Relaxed point defects in SnNbO3F (Pna21)

Each is one defect in a periodic cell, named by the atoms that it adds and removes. Nearby atoms may have rearranged, and its site needn't be the most stable one. Unless it was free, the lattice is the bulk crystal's, which may come from another functional.

N in place of one O atom (F16NNb16O47Sn16, charge +1), loosely relaxed in r2SCAN:
96
Lattice="-11.2984 0 0 -5.6492 9.9551 0 0 0 -12.2455" pbc="T T T"
Sn -11.088 5.094 -11.875
Sn -5.375 0.057 -11.821
Sn -5.36 4.92 -11.768
Sn -8.209 7.426 -11.763
Sn -8.278 2.453 -11.681
Sn -13.928 7.438 -11.748
Sn -2.427 2.495 -11.552
Sn -16.715 9.923 -11.595
O -12.094 6.694 -10.852
O -3.572 0.834 -10.805
O -6.46 1.618 -10.802
O -3.531 5.707 -10.839
O -9.276 5.765 -10.823
O -6.384 6.604 -10.835
O -9.356 0.905 -10.597
O -12.058 1.531 -10.576
O -7.902 3.562 -9.67
O -5.083 3.862 -9.666
O -10.809 8.908 -9.659
O -7.961 8.473 -9.642
O -5.179 8.911 -9.575
O -2.242 3.436 -9.483
O -13.661 8.538 -9.527
O -10.606 3.629 -9.279
Nb -6.187 2.428 -9.019
Nb -9.026 4.975 -9.033
Nb -3.329 4.966 -9.009
Nb -6.211 7.347 -9.042
Nb -11.843 7.441 -9.028
Nb -9.051 9.938 -9.039
Nb -9.069 0 -8.871
Nb -11.827 2.284 -8.715
O -4.897 1.3 -8.358
O -13.303 6.076 -8.388
O -7.669 6.097 -8.351
O -10.512 6.315 -8.431
O -4.822 6.31 -8.419
O -7.765 1.182 -8.306
O -2.15 1.051 -8.217
N -10.821 1.083 -7.496
F -6.522 3.352 -7.195
F -3.773 4.159 -7.167
F -12.186 8.304 -7.184
F -9.438 8.987 -7.221
F -12.341 3.405 -7.057
F -9.242 4.246 -7.079
F -6.479 8.35 -7.146
F -14.979 8.942 -7.08
Sn -5.824 9.886 -5.797
Sn -8.695 2.558 -5.699
Sn -8.692 7.514 -5.68
Sn -5.909 0.027 -5.629
Sn -3.105 2.535 -5.631
Sn -11.553 5.024 -5.632
Sn -5.899 5.01 -5.64
Sn -14.269 7.426 -5.587
O -7.65 9.292 -4.928
O -4.849 8.371 -4.788
O -10.476 3.399 -4.741
O -4.912 3.354 -4.687
O -13.402 4.221 -4.7
O -7.699 4.218 -4.703
O -10.536 8.284 -4.745
O -13.332 9.141 -4.689
O -11.676 1.075 -4
O -6.104 1.034 -3.494
O -8.924 1.488 -3.494
O -3.279 1.571 -3.537
O -11.794 6.018 -3.494
O -6.143 6.064 -3.513
O -14.615 6.484 -3.485
O -8.954 6.49 -3.466
Nb -2.246 0.051 -3.008
Nb -10.725 2.525 -2.99
Nb -10.75 7.516 -2.963
Nb -5.117 2.557 -2.898
Nb -13.599 4.939 -2.905
Nb -7.944 4.956 -2.915
Nb -5.089 7.541 -2.936
Nb -13.563 9.943 -2.891
O -12.143 3.533 -2.354
O -6.429 8.689 -2.4
O -9.239 8.938 -2.413
O -6.496 3.609 -2.26
O -9.351 3.904 -2.313
O -14.921 8.866 -2.264
O -3.679 3.939 -2.214
O -12.071 8.59 -2.247
F -1.794 0.931 -1.261
F -10.439 1.618 -1.181
F -4.798 6.689 -1.074
F -7.564 0.812 -1.016
F -4.743 1.694 -1.046
F -13.17 5.838 -1.037
F -7.585 5.797 -1.04
F -10.403 6.644 -1.038

N in place of one O atom (F16NNb16O47Sn16, charge +3, atomic moments summing to 1.5 μB), loosely relaxed in r2SCAN:
96
Lattice="-11.2984 0 0 -5.6492 9.9551 0 0 0 -12.2455" pbc="T T T"
Sn -5.393 0.025 -11.953
Sn -13.995 7.412 -11.999
Sn -8.108 2.494 -11.881
Sn -10.974 0.092 -11.805
Sn -2.58 2.42 -11.817
Sn -5.397 4.955 -11.774
Sn -11.016 5.137 -11.831
Sn -8.112 7.445 -11.804
O -6.322 1.656 -10.854
O -3.553 5.753 -10.858
O -12.126 6.73 -10.918
O -3.554 0.709 -10.837
O -9.193 0.933 -10.823
O -12.03 1.721 -10.775
O -6.303 6.681 -10.803
O -9.192 5.845 -10.734
O -7.866 3.524 -9.706
O -5.125 3.971 -9.639
O -7.852 8.48 -9.624
O -13.611 8.642 -9.63
O -16.357 9.05 -9.576
O -2.321 3.481 -9.531
O -10.652 8.676 -9.485
N -11.102 4.4 -9.372
Nb -12.242 7.545 -9.155
Nb -9.116 9.79 -9.096
Nb -9.128 0.354 -8.96
Nb -6.083 2.373 -9.042
Nb -8.726 5.002 -9.019
Nb -3.458 5.023 -9.049
Nb -6.069 7.537 -9.037
Nb -12.168 2.275 -8.909
O -10.912 5.484 -8.705
O -7.537 1.125 -8.384
O -4.674 1.385 -8.403
O -10.376 1.699 -8.396
O -13.337 6.093 -8.395
O -4.748 6.413 -8.353
O -1.938 0.93 -8.282
O -7.506 6.126 -8.319
F -6.489 3.337 -7.253
F -9.269 4.193 -7.256
F -3.724 4.144 -7.177
F -11.966 8.069 -7.203
F -6.477 8.314 -7.177
F -14.966 9.248 -7.212
F -12.258 3.277 -7.104
F -9.297 9.088 -7.146
Sn -3.103 2.496 -5.655
Sn -0.278 0.022 -5.575
Sn -8.74 2.476 -5.555
Sn -11.565 4.982 -5.586
Sn -5.943 4.974 -5.646
Sn -14.439 7.453 -5.607
Sn -8.712 7.486 -5.593
Sn -11.573 9.92 -5.626
O -10.569 3.303 -4.678
O -4.937 3.296 -4.72
O -13.398 4.164 -4.705
O -7.755 4.177 -4.687
O -10.55 8.282 -4.68
O -4.932 8.293 -4.677
O -13.397 9.111 -4.697
O -7.739 9.149 -4.669
O -11.796 1.009 -3.454
O -6.144 0.983 -3.526
O -8.966 1.478 -3.473
O -3.325 1.487 -3.465
O -11.799 5.982 -3.491
O -6.151 5.983 -3.467
O -14.623 6.463 -3.505
O -8.967 6.476 -3.435
Nb -10.795 2.541 -2.883
Nb -5.142 2.521 -2.949
Nb -13.634 4.922 -2.927
Nb -7.954 4.936 -2.888
Nb -10.776 7.501 -2.915
Nb -5.153 7.505 -2.895
Nb -13.604 9.893 -2.919
Nb -7.971 9.922 -2.882
O -6.524 3.533 -2.246
O -12.173 3.582 -2.221
O -9.344 3.908 -2.227
O -3.708 3.896 -2.244
O -12.154 8.539 -2.219
O -6.517 8.541 -2.209
O -14.972 8.864 -2.218
O -9.353 8.897 -2.203
F -7.51 0.799 -1.026
F -1.906 0.846 -1.005
F -4.748 1.632 -1.041
F -10.375 1.7 -1.011
F -13.215 5.814 -1.044
F -7.549 5.773 -0.999
F -10.396 6.642 -1
F -4.687 6.624 -1.032

N in place of one O atom (F16NNb16O47Sn16, atomic moments summing to 0.8 μB), loosely relaxed in r2SCAN:
96
Lattice="-11.2984 0 0 -5.6492 9.9551 0 0 0 -12.2455" pbc="T T T"
Sn -10.99 0.012 -11.761
Sn -10.985 4.994 -11.752
Sn -8.137 7.469 -11.753
Sn -10.963 9.951 -11.759
Sn -2.522 2.476 -11.729
Sn -5.361 4.958 -11.692
Sn -13.84 7.455 -11.703
Sn -8.139 2.338 -11.628
N -9.173 0.756 -10.87
O -6.297 1.702 -10.86
O -3.504 0.775 -10.831
O -12.014 1.69 -10.823
O -9.183 5.809 -10.841
O -3.537 5.76 -10.813
O -11.998 6.637 -10.827
O -6.346 6.636 -10.812
O -7.971 3.49 -9.765
O -10.789 3.975 -9.655
O -2.337 3.446 -9.611
O -5.164 3.995 -9.638
O -13.6 8.393 -9.591
O -7.955 8.423 -9.608
O -10.776 8.948 -9.624
O -5.128 8.926 -9.586
Nb -8.972 0.044 -9.093
Nb -3.282 0 -9.023
Nb -6.125 2.449 -8.994
Nb -11.775 2.454 -9.018
Nb -8.975 5.022 -9.044
Nb -3.3 4.984 -9.002
Nb -11.795 7.444 -9.03
Nb -6.12 7.414 -9.001
O -1.901 1.031 -8.387
O -7.558 1.088 -8.44
O -10.399 1.424 -8.371
O -4.721 1.435 -8.42
O -13.196 5.987 -8.378
O -7.558 5.989 -8.39
O -10.391 6.381 -8.41
O -4.735 6.383 -8.359
F -12.2 3.311 -7.185
F -6.571 3.334 -7.213
F -9.363 4.112 -7.232
F -3.749 4.126 -7.182
F -6.553 8.249 -7.163
F -12.177 8.256 -7.166
F -9.374 9.139 -7.182
F -15.008 9.139 -7.116
Sn -14.441 7.529 -5.683
Sn -5.959 0.005 -5.614
Sn -8.779 2.506 -5.622
Sn -3.114 2.497 -5.6
Sn -11.616 4.982 -5.619
Sn -5.947 4.99 -5.598
Sn -8.792 7.475 -5.603
Sn -5.956 9.942 -5.627
O -10.592 3.314 -4.703
O -4.95 3.297 -4.704
O -13.427 4.186 -4.699
O -7.78 4.188 -4.702
O -10.604 8.292 -4.689
O -4.947 8.282 -4.691
O -7.782 9.146 -4.699
O -13.428 9.164 -4.697
O -11.82 1.006 -3.511
O -6.163 0.999 -3.516
O -8.99 1.51 -3.506
O -3.34 1.499 -3.504
O -11.825 5.992 -3.503
O -6.172 5.984 -3.502
O -14.647 6.484 -3.458
O -9.001 6.48 -3.484
Nb -10.823 2.522 -2.903
Nb -5.164 2.52 -2.899
Nb -13.651 4.965 -2.887
Nb -7.998 4.952 -2.893
Nb -10.831 7.508 -2.889
Nb -5.16 7.495 -2.888
Nb -13.646 9.94 -2.903
Nb -7.992 9.923 -2.895
O -12.198 3.565 -2.268
O -6.553 3.559 -2.271
O -3.733 3.913 -2.265
O -6.554 8.541 -2.267
O -9.387 8.903 -2.255
O -9.369 3.912 -2.236
O -12.209 8.557 -2.246
O -15.033 8.923 -2.246
F -7.565 0.943 -1.08
F -1.942 0.852 -1.072
F -10.406 1.684 -1.065
F -4.753 1.656 -1.065
F -7.58 5.8 -1.052
F -10.419 6.654 -1.052
F -13.218 5.787 -1.045
F -4.78 6.639 -1.044

N in place of one O atom (F16NNb16O47Sn16, charge +2, atomic moments summing to 0.8 μB), loosely relaxed in r2SCAN:
96
Lattice="-11.2984 0 0 -5.6492 9.9551 0 0 0 -12.2455" pbc="T T T"
Sn -2.723 2.462 -11.938
Sn -11.125 0.162 -11.822
Sn -10.92 5.004 -11.809
Sn -13.781 7.42 -11.843
Sn -8.153 7.453 -11.761
Sn -8.102 2.554 -11.65
Sn -5.355 5.014 -11.72
Sn -11.026 9.902 -11.708
O -12.142 1.831 -11.01
O -3.526 0.776 -10.85
O -6.345 1.664 -10.787
O -9.126 5.79 -10.812
O -3.555 5.836 -10.801
O -11.956 6.641 -10.848
O -6.323 6.697 -10.811
N -9.488 1.065 -10.505
O -13.517 8.511 -9.788
O -7.904 3.484 -9.631
O -2.325 3.565 -9.613
O -10.787 4.038 -9.648
O -5.114 3.993 -9.614
O -7.932 8.432 -9.597
O -10.718 8.949 -9.631
O -16.351 8.92 -9.445
O -10.082 1.513 -9.347
Nb -12.033 2.675 -9.227
Nb -11.704 7.407 -9.054
Nb -3.265 0.066 -9.033
Nb -6.076 2.477 -8.988
Nb -8.914 5.012 -9
Nb -6.187 7.509 -9.016
Nb -3.42 5.199 -8.948
Nb -14.467 9.822 -8.863
O -1.741 0.993 -8.524
O -7.508 1.037 -8.351
O -4.647 1.456 -8.396
O -13.211 6.108 -8.419
O -10.336 6.412 -8.355
O -7.525 5.996 -8.346
O -4.769 6.41 -8.283
F -11.914 3.056 -7.25
F -12.261 8.354 -7.301
F -6.511 3.282 -7.167
F -9.337 4.114 -7.208
F -3.633 4.144 -7.198
F -9.311 9.169 -7.197
F -6.582 8.256 -7.127
F -15.069 9.228 -7.059
Sn -8.799 7.468 -5.651
Sn -8.762 2.482 -5.573
Sn -3.156 2.454 -5.591
Sn -11.617 4.936 -5.603
Sn -5.965 4.976 -5.571
Sn -11.643 9.945 -5.573
Sn -5.957 9.922 -5.601
Sn -14.419 7.417 -5.475
O -10.597 3.284 -4.68
O -4.965 3.273 -4.679
O -13.438 4.13 -4.689
O -7.783 4.155 -4.674
O -4.965 8.247 -4.65
O -10.627 8.255 -4.711
O -7.785 9.119 -4.694
O -13.441 9.132 -4.637
O -11.821 0.968 -3.485
O -6.183 0.97 -3.461
O -8.99 1.489 -3.464
O -3.349 1.478 -3.498
O -11.828 5.944 -3.527
O -6.186 5.957 -3.468
O -14.645 6.452 -3.451
O -9.015 6.451 -3.489
Nb -10.819 2.495 -2.905
Nb -5.196 2.506 -2.881
Nb -13.642 4.898 -2.888
Nb -8.022 4.939 -2.875
Nb -10.835 7.48 -2.912
Nb -5.202 7.483 -2.853
Nb -8.017 9.894 -2.918
Nb -13.658 9.91 -2.831
O -9.408 8.88 -2.271
O -12.216 3.514 -2.242
O -6.574 3.532 -2.229
O -9.397 3.897 -2.219
O -3.735 3.882 -2.235
O -12.227 8.494 -2.237
O -6.578 8.526 -2.201
O -15.061 8.885 -2.219
F -10.394 6.657 -1.057
F -7.648 0.797 -0.96
F -1.955 0.844 -1.049
F -10.41 1.614 -1.037
F -4.734 1.639 -1.039
F -13.202 5.727 -1.037
F -7.594 5.795 -1.03
F -4.767 6.612 -1.025

N in place of one O atom (F32NNb32O95Sn32, charge -1), loosely relaxed in r2SCAN:
192
Lattice="-11.2984 -9.9551 0 11.2984 -9.9551 0 0 -9.9551 12.2455" pbc="T T T"
Sn 0.352 -19.909 0.546
Sn 3.103 -17.457 0.529
Sn -2.505 -17.432 0.529
Sn 5.953 -14.953 0.538
Sn -5.339 -14.923 0.51
Sn 0.323 -14.937 0.525
Sn -2.511 -12.457 0.518
Sn 3.139 -12.461 0.512
Sn 8.794 -12.453 0.527
Sn 0.312 -9.951 0.51
Sn 5.965 -9.953 0.515
Sn -5.351 -9.934 0.522
Sn -2.515 -7.482 0.514
Sn 3.138 -7.478 0.515
Sn 0.324 -4.967 0.518
Sn -8.16 -12.412 0.581
N 2.164 -19.144 1.417
O -0.696 -18.209 1.447
O -3.514 -14.132 1.427
O 2.134 -14.125 1.437
O 7.785 -14.139 1.435
O -6.326 -13.258 1.435
O -0.689 -13.255 1.431
O 4.955 -13.257 1.436
O -3.507 -9.163 1.425
O 2.135 -9.156 1.425
O 7.789 -9.164 1.43
O -0.69 -8.276 1.425
O 4.959 -8.277 1.427
O -6.299 -8.243 1.429
O 2.137 -4.172 1.447
O -0.694 -3.311 1.446
O -2.32 -16.433 2.648
O -5.137 -15.924 2.63
O 0.52 -15.911 2.645
O -2.309 -11.466 2.633
O 3.339 -11.46 2.63
O -5.129 -10.942 2.639
O 0.515 -10.943 2.628
O 6.162 -10.943 2.632
O -2.31 -6.496 2.635
O 3.336 -6.497 2.632
O 0.518 -5.976 2.628
O 0.503 -20.926 2.695
O 3.353 -16.417 2.659
O 6.157 -15.914 2.652
O -7.948 -11.526 2.664
O 8.984 -11.475 2.652
Nb 2.342 -19.849 3.163
Nb -0.469 -17.449 3.249
Nb -3.305 -14.898 3.241
Nb 2.356 -14.906 3.244
Nb 7.985 -14.924 3.233
Nb -6.134 -12.462 3.237
Nb -0.473 -12.473 3.235
Nb 5.176 -12.475 3.238
Nb -3.295 -9.929 3.236
Nb 2.351 -9.932 3.233
Nb 8.004 -9.935 3.239
Nb -0.473 -7.497 3.232
Nb 5.177 -7.495 3.233
Nb 2.36 -4.956 3.245
Nb 5.164 -17.482 3.253
Nb 10.819 -12.497 3.259
O -1.902 -18.866 3.871
O 3.78 -18.854 3.87
O -4.726 -18.478 3.859
O 0.914 -18.46 3.904
O -7.53 -13.923 3.887
O -1.901 -13.882 3.867
O 3.744 -13.869 3.879
O 9.382 -13.904 3.882
O -10.379 -13.527 3.883
O -4.734 -13.504 3.867
O 0.921 -13.488 3.874
O 6.574 -13.491 3.869
O -1.89 -8.918 3.864
O 3.749 -8.913 3.862
O -4.701 -8.517 3.87
O 0.925 -8.523 3.86
F -0.909 -21.612 5.103
F -3.721 -20.727 5.08
F 1.907 -20.738 5.147
F -6.537 -16.616 5.077
F -0.904 -16.593 5.086
F 4.772 -16.601 5.098
F -9.372 -15.767 5.077
F -3.721 -15.751 5.081
F 7.579 -15.753 5.089
F 1.933 -15.739 5.09
F -6.523 -11.641 5.099
F -0.893 -11.631 5.078
F 4.758 -11.624 5.076
F -3.711 -10.778 5.078
F 1.932 -10.776 5.073
F -0.891 -6.658 5.074
Sn -0.317 -24.897 6.631
Sn -3.141 -22.393 6.636
Sn 2.498 -22.355 6.577
Sn -5.961 -19.915 6.631
Sn -0.301 -19.928 6.613
Sn 5.334 -19.919 6.63
Sn -8.786 -17.414 6.633
Sn -3.135 -17.41 6.636
Sn 2.521 -17.407 6.633
Sn 8.154 -17.412 6.634
Sn -5.967 -14.936 6.633
Sn -0.313 -14.938 6.636
Sn 5.334 -14.939 6.635
Sn -3.143 -12.436 6.638
Sn 2.511 -12.433 6.639
Sn -0.32 -9.963 6.633
O -4.963 -21.594 7.549
O -2.14 -20.715 7.547
O 3.514 -20.709 7.549
O -10.613 -16.619 7.537
O -4.957 -16.615 7.548
O 0.689 -16.617 7.547
O -7.789 -15.732 7.543
O 9.155 -15.733 7.548
O -2.143 -10.755 7.546
O 3.513 -10.753 7.543
O 0.684 -21.596 7.551
O 6.335 -16.616 7.551
O -2.136 -15.729 7.551
O 3.514 -15.726 7.555
O -4.96 -11.64 7.555
O 0.688 -11.638 7.55
O -0.521 -23.902 8.75
O -6.167 -18.92 8.735
O -9 -18.406 8.742
O -6.17 -13.944 8.748
O -0.53 -8.963 8.736
O -3.345 -23.381 8.756
O 2.302 -23.383 8.763
O -0.516 -18.922 8.753
O 5.128 -18.921 8.755
O -3.339 -18.406 8.752
O 2.306 -18.404 8.758
O 7.947 -18.404 8.751
O -0.518 -13.941 8.756
O 5.132 -13.941 8.758
O -3.342 -13.427 8.76
O 2.305 -13.422 8.757
Nb -2.349 -19.94 9.349
Nb -10.836 -17.394 9.347
Nb -2.358 -24.913 9.356
Nb -5.18 -22.367 9.357
Nb 0.475 -22.377 9.352
Nb -8.006 -19.93 9.351
Nb 3.293 -19.939 9.353
Nb -5.18 -17.396 9.352
Nb 0.471 -17.397 9.352
Nb 6.115 -17.395 9.356
Nb -8.012 -14.954 9.351
Nb -2.354 -14.958 9.36
Nb 3.294 -14.951 9.367
Nb -5.182 -12.421 9.361
Nb 0.47 -12.413 9.36
Nb -2.36 -9.978 9.356
O -0.932 -26.322 9.975
O 1.89 -25.938 9.966
O -6.577 -21.339 9.974
O -0.923 -21.349 9.98
O 4.721 -21.346 9.985
O -3.749 -20.957 9.981
O 1.895 -20.957 9.986
O 7.543 -20.957 9.983
O -6.572 -16.364 9.965
O -0.925 -16.369 9.98
O 4.719 -16.369 9.982
O -3.749 -15.983 9.981
O 1.896 -15.979 9.982
O 7.543 -15.979 9.983
O -0.93 -11.385 9.972
O 1.897 -10.996 9.983
F 0.871 -28.196 11.164
F -1.937 -24.073 11.194
F 3.712 -24.072 11.193
F -4.761 -23.207 11.198
F 0.886 -23.216 11.199
F 6.532 -23.217 11.194
F -7.547 -19.063 11.151
F -1.931 -19.095 11.193
F 3.713 -19.096 11.196
F 9.345 -19.075 11.18
F -4.752 -18.243 11.185
F 0.887 -18.235 11.196
F 6.531 -18.237 11.196
F -1.932 -14.12 11.2
F 3.715 -14.119 11.195
F 0.88 -13.254 11.197
